Relaxed crystal structures

Mn2GeS4 (Pnma), relaxed in r2SCAN+rVV10:
{"group": "Pnma", "cell": {"a": 12.635, "b": 7.354, "c": 6.002}, "sites": [["Mn", "4a", 0, 0, 0], ["Mn", "4c", 0.2287, 0.25, 0.5074], ["Ge", "4c", 0.4106, 0.25, 0.0859], ["S", "4c", 0.4075, 0.25, 0.7212], ["S", "4c", 0.5712, 0.25, 0.2434], ["S", "8d", 0.3318, 0.0145, 0.2516]]}

Mn2SeS (P-6m2), relaxed in HSE06:
{"group": "P-6m2", "cell": {"a": 3.742, "c": 6.227}, "sites": [["Mn", "2g", 0, 0, 0.2412], ["S", "1c", "1/3", "2/3", 0], ["Se", "1f", "2/3", "1/3", 0.5]]}

Mn4Te3S (Cmcm), relaxed in r2SCAN+rVV10:
{"group": "Cmcm", "cell": {"a": 8, "b": 13.838, "c": 6.427}, "sites": [["Mn", "8e", 0.221, 0, 0], ["Mn", "8f", 0, 0.2457, 0.007], ["S", "4c", 0, 0.0787, 0.25], ["Te", "4c", 0, 0.5836, 0.25], ["Te", "8g", 0.2544, 0.3337, 0.25]]}

MnS (P63/mmc), relaxed in HSE06:
{"group": "P6_3/mmc", "cell": {"a": 3.647, "c": 6.096}, "sites": [["Mn", "2a", 0, 0, 0], ["S", "2c", "1/3", "2/3", 0.25]]}
